Relaxed surfaces of SiTi3Re4 (Im-3m)

Miller indices refer to the conventional cell with roughly a = 6.1 Å. A slab's termination, or an adsorbate's site, needn't be the most stable one. Unless it was free, the lattice is the bulk crystal's, which may come from another functional.

A (411) slab (32 Re, 8 Si and 24 Ti atoms), relaxed in r2SCAN with the first 24 atoms held:
64
Lattice="8.6747 0 0 -4.3373 9.2009 0 0 0 25.5434" pbc="T T F"
Ti 2.169 1.022 10.964
Ti 6.506 1.022 10.964
Re 0 5.623 10.964
Re 4.337 5.623 10.964
Si 0 3.067 11.687
Ti 4.337 3.067 11.687
Re -2.169 7.667 11.687
Re 2.169 7.667 11.687
Re 0 0.511 12.41
Re 4.337 0.511 12.41
Ti -2.169 5.112 12.41
Ti 2.169 5.112 12.41
Re 2.169 2.556 13.133
Re 6.506 2.556 13.133
Ti 0 7.156 13.133
Si 4.337 7.156 13.133
Ti 2.169 0 13.856
Ti 6.506 0 13.856
Re 0 4.6 13.856
Re 4.337 4.6 13.856
Ti 0 2.045 14.579
Si 4.337 2.045 14.579
Re -2.169 6.645 14.579
Re 2.169 6.645 14.579
Ti 0 8.987 7.504
Re -2.169 5.043 7.581
Re 2.169 5.043 7.581
Si 4.337 8.955 7.661
Re 4.337 6.42 8.031
Ti 2.201 2.106 8.08
Ti 6.474 2.106 8.08
Re 0 6.402 8.061
Re -2.158 8.654 8.701
Re 2.158 8.654 8.701
Ti 0 4.037 8.85
Si 4.337 4.032 8.899
Re 4.337 1.494 9.419
Re 0 1.518 9.464
Ti -2.139 6.193 9.645
Ti 2.139 6.193 9.645
Re 2.176 3.568 10.176
Re 6.499 3.568 10.176
Si 0 8.192 10.269
Ti 4.337 8.155 10.28
Ti 2.19 4.085 15.267
Ti 6.485 4.085 15.267
Re 4.337 8.723 15.302
Re 0 8.569 15.605
Si 0 5.976 15.74
Ti 4.337 6.215 15.895
Re 2.196 1.571 16.106
Re 6.479 1.571 16.106
Re 0 3.681 16.786
Re 4.337 3.657 16.889
Ti -2.48 8.311 16.972
Ti 2.48 8.311 16.972
Si 0 1.21 17.305
Ti 4.337 1.078 17.41
Re -2.074 5.699 17.409
Re 2.074 5.699 17.409
Re 0 7.229 17.708
Ti 2.08 3.181 18.153
Ti 6.594 3.181 18.153
Re 4.337 5.465 18.471

A (110) slab (12 Re, 3 Si and 9 Ti atoms), relaxed in r2SCAN with the first 8 atoms held:
24
Lattice="5.3121 0 0 -1.7707 5.0083 0 0 0 25.5434" pbc="T T F"
Re 0.885 1.252 11.687
Ti 3.541 1.252 11.687
Ti 0 3.756 11.687
Re 2.656 3.756 11.687
Si 0 0 13.856
Re 2.656 0 13.856
Re -0.885 2.504 13.856
Ti 1.771 2.504 13.856
Re 0.823 1.164 7.391
Ti 3.438 1.325 7.376
Ti 0.103 3.683 7.376
Re 2.719 3.845 7.391
Ti 0 0 9.521
Re 2.656 0 9.497
Re -0.885 2.504 9.497
Si 1.771 2.504 9.558
Re 0.877 1.24 16.034
Ti 3.537 1.256 16.034
Ti 0.005 3.753 16.034
Re 2.665 3.769 16.034
Si 1.771 2.504 18.107
Ti 0 0 18.175
Re 2.656 0 18.176
Re -0.885 2.504 18.176

A (211) slab (20 Re, 5 Si and 15 Ti atoms), relaxed in r2SCAN with the first 16 atoms held:
40
Lattice="5.3121 0 0 0 8.6747 0 0 0 25.9688" pbc="T T F"
Ti 0 0 11.106
Re 2.656 0 11.106
Si 0 4.337 11.106
Re 2.656 4.337 11.106
Re 0.885 2.169 12.358
Ti 3.541 2.169 12.358
Re 0.885 6.506 12.358
Ti 3.541 6.506 12.358
Si 1.771 0 13.61
Re 4.427 0 13.61
Ti 1.771 4.337 13.61
Re 4.427 4.337 13.61
Ti 0 2.169 14.863
Re 2.656 2.169 14.863
Ti 0 6.506 14.863
Re 2.656 6.506 14.863
Ti 4.965 2.006 7.357
Ti 4.965 6.669 7.357
Re 2.408 2.114 7.569
Re 2.408 6.561 7.569
Re 1.013 4.337 8.445
Re 0.991 0 8.48
Ti 3.619 4.337 8.614
Si 3.59 0 8.685
Re 4.408 2.164 9.806
Re 4.408 6.511 9.806
Ti 1.73 2.203 9.908
Ti 1.73 6.471 9.908
Si 3.558 4.337 15.874
Ti 3.513 0 16.011
Re 0.888 0 16.072
Re 0.929 4.337 16.289
Ti 1.7 2.079 17.392
Ti 1.7 6.596 17.392
Re 4.332 2.141 17.514
Re 4.332 6.534 17.514
Re 3.144 4.337 18.173
Re 2.972 0 18.416
Si 0.309 0 18.486
Ti 0.433 4.337 18.779

A (310) slab (24 Re, 6 Si and 18 Ti atoms), relaxed in r2SCAN with the first 16 atoms held:
48
Lattice="6.1339 0 0 -3.067 9.6986 0 0 0 25.3685" pbc="T T F"
Re 1.533 0 11.229
Re 4.6 0 11.229
Ti 0 4.849 11.229
Ti 3.067 4.849 11.229
Re 1.533 2.91 12.199
Re 4.6 2.91 12.199
Ti 0 7.759 12.199
Si 3.067 7.759 12.199
Ti 0 0.97 13.169
Ti 3.067 0.97 13.169
Re -1.533 5.819 13.169
Re 1.533 5.819 13.169
Si 0 3.879 14.139
Ti 3.067 3.879 14.139
Re -1.533 8.729 14.139
Re 1.533 8.729 14.139
Ti 0 3.091 7.406
Re -1.786 8.032 7.484
Re 1.786 8.032 7.484
Ti 3.067 2.59 7.586
Re 1.333 0.816 8.246
Re 4.801 0.816 8.246
Ti 3.067 5.811 8.262
Si 0 5.937 8.329
Re 1.537 3.849 9.19
Re 4.597 3.849 9.19
Ti 0 8.729 9.312
Ti 3.067 8.651 9.522
Re -1.529 6.746 10.217
Re 1.529 6.746 10.217
Si 3.067 1.914 10.284
Ti 0 1.951 10.261
Ti 3.067 6.814 15.028
Ti 0 6.767 15.096
Re 1.531 1.979 15.183
Re 4.603 1.979 15.183
Si 3.067 0.046 15.791
Ti 0 0.016 16.013
Re -1.508 4.877 16.182
Re 1.508 4.877 16.182
Ti 0 2.809 17.113
Ti 3.067 2.984 17.134
Re -1.42 7.941 17.073
Re 1.42 7.941 17.073
Si 3.067 6.15 17.637
Re 1.793 0.706 17.807
Re 4.341 0.706 17.807
Ti 0 5.91 17.971

A (321) slab (28 Re, 7 Si and 21 Ti atoms), relaxed in r2SCAN with the first 20 atoms held:
56
Lattice="5.3121 0 0 -1.7707 13.2508 0 0 0 26.1755" pbc="T T F"
Si 0 2.839 11.448
Re 2.656 2.839 11.448
Re -0.885 9.465 11.448
Ti 1.771 9.465 11.448
Re 0.885 0.473 12.268
Ti 3.541 0.473 12.268
Ti 0 7.099 12.268
Re 2.656 7.099 12.268
Re 0.885 4.732 13.088
Ti 3.541 4.732 13.088
Si 0 11.358 13.088
Re 2.656 11.358 13.088
Ti 1.771 2.366 13.907
Re 4.427 2.366 13.907
Re 0.885 8.992 13.907
Ti 3.541 8.992 13.907
Ti 0 0 14.727
Re 2.656 0 14.727
Re -0.885 6.625 14.727
Si 1.771 6.625 14.727
Ti 4.959 1.207 7.383
Re 2.37 1.189 7.598
Ti -0.269 5.765 8.204
Re -0.905 12.335 8.186
Si 1.786 12.183 8.258
Re 2.451 5.717 8.424
Re 0.939 3.317 8.85
Ti 3.559 3.291 8.992
Ti -0.046 9.923 8.969
Re 2.621 9.888 9.012
Re 1.114 7.565 9.654
Re 4.353 0.928 9.797
Ti 1.685 0.971 9.898
Si 3.71 7.62 9.88
Re 4.396 5.219 10.574
Re 0.862 11.807 10.635
Ti 3.526 11.821 10.632
Ti 1.714 5.132 10.679
Re -0.885 10.887 15.495
Ti 1.745 10.895 15.484
Ti -0.009 4.26 15.552
Re 2.614 4.282 15.597
Si 3.705 1.897 16.096
Ti -0.051 8.507 16.38
Re 2.572 8.561 16.486
Re 1.02 1.906 16.559
Ti 3.505 6.149 17.143
Re 0.863 6.159 17.175
Ti -0.131 12.589 17.241
Re 2.514 12.774 17.316
Re 1.118 10.418 17.829
Re 4.394 3.656 17.948
Si 3.766 10.426 17.852
Ti 1.62 4.065 18.178
Re 2.823 1.591 18.25
Ti 0.086 1.464 18.887

A (431) slab (36 Re, 9 Si and 27 Ti atoms), relaxed in r2SCAN with the first 28 atoms held:
72
Lattice="5.3121 0 0 1.7707 18.0578 0 0 0 25.5267" pbc="T T F"
Ti 1.771 0.347 10.959
Re 4.427 0.347 10.959
Re 2.656 9.376 10.959
Ti 5.312 9.376 10.959
Re 0.885 6.945 11.56
Si 3.541 6.945 11.56
Ti 1.771 15.974 11.56
Re 4.427 15.974 11.56
Ti 1.771 4.514 12.162
Re 4.427 4.514 12.162
Re 2.656 13.543 12.162
Ti 5.312 13.543 12.162
Re 2.656 2.084 12.763
Si 5.312 2.084 12.763
Ti 3.541 11.113 12.763
Re 6.198 11.113 12.763
Ti 1.771 8.682 13.365
Re 4.427 8.682 13.365
Re 2.656 17.711 13.365
Ti 5.312 17.711 13.365
Re 2.656 6.251 13.966
Ti 5.312 6.251 13.966
Si 3.541 15.28 13.966
Re 6.198 15.28 13.966
Re 0.885 3.82 14.568
Ti 3.541 3.82 14.568
Ti 1.771 12.849 14.568
Re 4.427 12.849 14.568
Ti 1.562 15.003 7.414
Re 4.267 14.936 7.649
Ti 5.39 12.441 8.002
Re 2.699 12.625 7.987
Si 1.463 3.351 8.094
Re 4.128 3.399 8.165
Ti 5.216 1.041 8.549
Re 2.556 1.013 8.59
Re 6.154 10.038 8.597
Ti 3.484 10.103 8.573
Re 2.912 16.718 8.984
Ti 1.752 7.648 9.167
Re 4.418 7.676 9.175
Si 5.511 16.709 9.227
Re 2.736 5.164 9.606
Ti 5.353 5.216 9.722
Re 6.186 14.245 9.728
Ti 3.511 14.178 9.831
Re 0.837 2.753 10.404
Ti 3.528 2.756 10.438
Si 1.796 11.805 10.395
Re 4.441 11.786 10.35
Si 5.476 10.436 14.899
Ti 1.784 1.411 15.157
Re 4.448 1.415 15.151
Re 2.786 10.414 15.356
Ti 1.845 17.024 15.67
Ti 3.366 7.761 15.85
Re 4.501 17.042 15.782
Re 6.028 7.985 15.932
Si 1.733 5.545 16.3
Ti 5.278 14.572 16.341
Re 4.405 5.502 16.386
Re 2.6 14.682 16.473
Re 2.641 3.173 16.941
Re 6.162 11.989 16.896
Ti 5.313 3.128 16.966
Re 4.574 9.939 17.021
Ti 3.395 12.428 17.21
Si 3.527 0.842 17.49
Re 0.906 0.672 17.556
Ti 1.857 9.753 17.655
Re 6.486 16.601 17.948
Ti 3.904 16.564 18.162

A (431) slab (36 Re, 9 Si and 27 Ti atoms), relaxed in r2SCAN with the first 32 atoms held:
72
Lattice="5.3121 0 0 1.7707 18.0578 0 0 0 24.9252" pbc="T T F"
Re 0.885 5.904 10.357
Ti 3.541 5.904 10.357
Ti 1.771 14.932 10.357
Re 4.427 14.932 10.357
Si 1.771 3.473 10.959
Re 4.427 3.473 10.959
Re 2.656 12.502 10.959
Ti 5.312 12.502 10.959
Re 2.656 1.042 11.56
Ti 5.312 1.042 11.56
Ti 3.541 10.071 11.56
Re 6.198 10.071 11.56
Ti 1.771 7.64 12.162
Re 4.427 7.64 12.162
Re 2.656 16.669 12.162
Si 5.312 16.669 12.162
Re 2.656 5.209 12.763
Ti 5.312 5.209 12.763
Ti 3.541 14.238 12.763
Re 6.198 14.238 12.763
Re 0.885 2.778 13.365
Ti 3.541 2.778 13.365
Si 1.771 11.807 13.365
Re 4.427 11.807 13.365
Ti 1.771 0.347 13.966
Re 4.427 0.347 13.966
Re 2.656 9.376 13.966
Ti 5.312 9.376 13.966
Re 0.885 6.945 14.568
Si 3.541 6.945 14.568
Ti 1.771 15.974 14.568
Re 4.427 15.974 14.568
Ti 3.482 8.982 7.285
Si 6.757 17.946 7.495
Re 4.111 17.938 7.559
Ti 1.922 6.345 7.78
Re 6.06 8.809 7.906
Re 4.466 6.719 8.035
Re 2.618 15.631 7.996
Ti 5.262 15.611 7.969
Re 6.202 13.244 8.547
Re 2.676 4.166 8.575
Ti 5.358 4.157 8.623
Si 3.554 13.231 8.615
Re 0.93 1.666 9.001
Re 4.617 10.79 8.985
Ti 3.56 1.721 9.127
Ti 1.959 10.993 9.062
Re 2.526 8.343 9.581
Re 6.15 17.329 9.806
Ti 3.534 17.337 9.853
Si 5.15 8.321 10.021
Ti 1.806 4.562 15.095
Ti 5.383 13.521 15.074
Re 4.443 4.5 15.199
Re 2.718 13.56 15.181
Si 5.116 2.041 15.698
Ti 3.472 11.109 15.747
Re 2.406 2.056 15.93
Re 6.086 11.121 15.926
Re 4.546 8.75 16.345
Re 2.682 17.763 16.348
Ti 1.931 8.611 16.364
Ti 5.345 17.716 16.394
Re 2.618 6.117 16.948
Ti 5.246 6.303 16.921
Si 3.52 15.409 16.907
Re 6.213 15.245 16.959
Re 1.042 3.82 17.288
Re 4.705 13.086 17.339
Ti 3.735 3.761 17.519
Ti 2.119 13.07 17.562

A (321) slab (28 Re, 7 Si and 21 Ti atoms), relaxed in r2SCAN with the first 24 atoms held:
56
Lattice="5.3121 0 0 -1.7707 13.2508 0 0 0 25.3559" pbc="T T F"
Re 0.885 3.313 10.629
Ti 3.541 3.313 10.629
Ti 0 9.938 10.629
Re 2.656 9.938 10.629
Ti 1.771 0.946 11.448
Re 4.427 0.946 11.448
Re 0.885 7.572 11.448
Si 3.541 7.572 11.448
Ti 1.771 5.206 12.268
Re 4.427 5.206 12.268
Re 0.885 11.831 12.268
Ti 3.541 11.831 12.268
Si 0 2.839 13.088
Re 2.656 2.839 13.088
Re -0.885 9.465 13.088
Ti 1.771 9.465 13.088
Re 0.885 0.473 13.907
Ti 3.541 0.473 13.907
Ti 0 7.099 13.907
Re 2.656 7.099 13.907
Re 0.885 4.732 14.727
Ti 3.541 4.732 14.727
Si 0 11.358 14.727
Re 2.656 11.358 14.727
Ti -0.08 12.735 7.267
Ti 3.171 5.984 7.37
Re 0.605 5.961 7.589
Ti 3.691 10.116 7.944
Re 2.521 12.609 7.913
Re 4.407 3.885 8.144
Si 1.811 3.724 8.241
Re 0.927 10.591 8.23
Re 2.827 1.394 8.835
Ti 0.167 1.628 8.884
Re -0.828 7.953 8.905
Ti 1.806 8.082 9.024
Re -1.016 12.29 9.616
Re 2.598 5.679 9.801
Ti -0.059 5.698 9.906
Si 1.61 12.311 10.079
Ti 1.787 2.377 15.466
Re 4.477 2.389 15.501
Ti 3.603 9.058 15.47
Re 0.924 8.986 15.584
Si 1.561 6.575 16.293
Ti 5.28 0.013 16.4
Re 2.578 0.049 16.532
Re 4.166 6.588 16.537
Re 2.752 4.285 17.148
Ti 0.09 4.26 17.186
Re -0.819 10.81 17.161
Ti 1.825 10.909 17.183
Re 2.838 8.46 17.701
Re 1.185 1.948 17.789
Si 3.848 2.003 17.856
Ti 0.166 8.488 17.954

A (210) slab (32 Re, 8 Si and 24 Ti atoms), relaxed in r2SCAN with the first 24 atoms held:
64
Lattice="6.1339 0 0 0 13.7159 0 0 0 24.9869" pbc="T T F"
Ti 0 5.486 10.779
Ti 3.067 5.486 10.779
Ti 0 12.344 10.779
Si 3.067 12.344 10.779
Re 1.533 3.429 11.465
Re 4.6 3.429 11.465
Re 1.533 10.287 11.465
Re 4.6 10.287 11.465
Ti 0 1.372 12.151
Ti 3.067 1.372 12.151
Si 0 8.23 12.151
Ti 3.067 8.23 12.151
Re 1.533 6.172 12.836
Re 4.6 6.172 12.836
Re 1.533 13.03 12.836
Re 4.6 13.03 12.836
Ti 0 4.115 13.522
Si 3.067 4.115 13.522
Ti 0 10.973 13.522
Ti 3.067 10.973 13.522
Re 1.533 2.057 14.208
Re 4.6 2.057 14.208
Re 1.533 8.915 14.208
Re 4.6 8.915 14.208
Re 1.306 9.173 7.519
Re 4.828 9.173 7.519
Re 1.422 2.454 7.577
Re 4.712 2.454 7.577
Ti 0 6.838 8.009
Ti 0 0.188 8.051
Si 3.067 6.981 8.074
Ti 3.067 13.593 8.103
Re 1.62 4.675 8.628
Re 4.514 4.675 8.628
Re 1.378 11.525 8.604
Re 4.756 11.525 8.604
Ti 3.067 9.62 9.435
Ti 3.067 2.689 9.489
Si 0 2.723 9.614
Ti 0 9.515 9.605
Re 1.539 0.655 10.026
Re 4.595 0.655 10.026
Re 1.531 7.506 10.048
Re 4.603 7.506 10.048
Si 0 0.023 14.818
Ti 3.067 6.822 14.832
Ti 0 6.915 14.828
Ti 3.067 13.713 14.853
Re 1.529 4.809 15.625
Re 4.605 4.809 15.625
Re 1.54 11.679 15.625
Re 4.594 11.679 15.625
Si 3.067 9.648 16.132
Ti 3.067 2.722 16.193
Ti 0 2.71 16.312
Ti 0 9.607 16.312
Re 1.61 0.678 16.931
Re 4.524 0.678 16.931
Re 1.674 7.594 16.916
Re 4.46 7.594 16.916
Si 0 5.814 17.308
Ti 0 12.612 17.429
Ti 3.067 5.568 17.531
Ti 3.067 12.384 17.544

A (210) slab (32 Re, 8 Si and 24 Ti atoms), relaxed in r2SCAN with the first 20 atoms held:
64
Lattice="6.1339 0 0 0 13.7159 0 0 0 25.6727" pbc="T T F"
Re 1.533 0.686 11.465
Re 4.6 0.686 11.465
Re 1.533 7.544 11.465
Re 4.6 7.544 11.465
Ti 0 5.486 12.151
Ti 3.067 5.486 12.151
Ti 0 12.344 12.151
Si 3.067 12.344 12.151
Re 1.533 3.429 12.836
Re 4.6 3.429 12.836
Re 1.533 10.287 12.836
Re 4.6 10.287 12.836
Ti 0 1.372 13.522
Ti 3.067 1.372 13.522
Si 0 8.23 13.522
Ti 3.067 8.23 13.522
Re 1.533 6.172 14.208
Re 4.6 6.172 14.208
Re 1.533 13.03 14.208
Re 4.6 13.03 14.208
Re 1.784 13.264 7.528
Re 4.35 13.264 7.528
Ti 3.067 4.184 8.115
Ti 3.067 10.947 8.069
Si 0 11.036 8.097
Ti 0 3.78 8.239
Re 1.696 1.892 8.634
Re 4.438 1.892 8.634
Re 1.559 8.93 8.731
Re 4.575 8.93 8.731
Ti 0 6.886 9.359
Ti 0 13.683 9.432
Si 3.067 6.9 9.5
Ti 3.067 13.611 9.631
Re 1.538 4.777 9.998
Re 4.596 4.777 9.998
Re 1.531 11.62 10.085
Re 4.603 11.62 10.085
Si 0 2.713 10.803
Ti 3.067 2.747 10.793
Ti 0 9.579 10.778
Ti 3.067 9.585 10.788
Si 3.067 4.109 14.824
Ti 3.067 11.02 14.823
Ti 0 4.116 14.879
Ti 0 10.95 14.877
Re 1.536 2.094 15.616
Re 4.598 2.094 15.616
Re 1.529 8.938 15.656
Re 4.605 8.938 15.656
Si 0 0.09 15.977
Ti 3.067 0.037 16.213
Ti 0 6.786 16.229
Ti 3.067 6.798 16.292
Re 1.552 4.747 16.957
Re 4.582 4.747 16.957
Re 1.418 11.844 16.998
Re 4.716 11.844 16.998
Si 3.067 9.991 17.305
Ti 0 2.86 17.644
Ti 0 9.696 17.572
Ti 3.067 2.72 17.669
Re 1.261 0.504 18.051
Re 4.873 0.504 18.051

A (332) slab (32 Re, 8 Si and 24 Ti atoms), relaxed in r2SCAN:
64
Lattice="8.6747 0 0 0 10.172 0 0 0 25.1621" pbc="T T F"
Ti 6.851 1.643 7.519
Re 6.4 7.13 7.79
Ti 0.079 8.564 8.063
Re 0.194 3.116 8.226
Ti 1.959 5.047 8.156
Si 4.155 8.514 8.211
Ti 6.555 4.56 8.582
Re 3.994 3.603 8.654
Re 6.489 9.585 8.693
Re 2.135 9.92 8.801
Re 4.472 6.073 9.105
Re 8.547 6.107 9.156
Ti 4.399 0.851 9.302
Si 8.534 0.844 9.423
Re 2.065 2.285 9.618
Re 6.472 2.307 9.886
Ti 2.197 7.409 9.858
Ti 6.577 7.413 10.193
Ti 8.664 3.777 10.618
Re 0.029 8.794 10.614
Re 4.342 8.8 10.707
Si 4.456 3.633 10.929
Re 2.249 5.032 10.979
Re 6.512 5.064 11.231
Ti 2.191 10.166 11.309
Ti 6.51 0.01 11.379
Re 4.365 1.348 11.949
Re 8.666 1.399 11.87
Si 0.035 6.449 11.862
Ti 4.35 6.445 11.886
Ti 2.197 2.767 12.508
Re 2.17 7.816 12.457
Ti 6.534 2.782 12.654
Re 6.507 7.904 12.705
Re 0.027 4.2 13.213
Re 4.328 4.15 13.292
Ti 0.012 9.276 13.276
Si 4.372 9.271 13.3
Ti 2.173 5.539 13.783
Re 2.175 0.484 13.931
Ti 6.528 5.554 13.853
Re 6.586 0.516 14.183
Si 0.119 1.915 14.233
Ti 4.327 1.771 14.544
Re 0.005 6.92 14.455
Re 4.367 6.926 14.548
Ti 2.24 8.307 14.969
Re 2.135 3.241 15.276
Ti 6.534 8.311 15.304
Re 6.402 3.263 15.544
Si 4.196 4.705 15.739
Ti 0.062 4.698 15.86
Re 4.21 9.614 16.006
Re 0.134 9.648 16.057
Re 6.473 5.8 16.361
Re 8.332 1.946 16.508
Re 2.152 6.135 16.469
Ti 2.218 0.988 16.58
Re 4.531 2.433 16.936
Ti 6.296 0.502 17.006
Si 8.492 7.206 16.951
Ti 4.417 7.156 17.099
Re 2.062 8.591 17.372
Ti 2.513 3.906 17.643
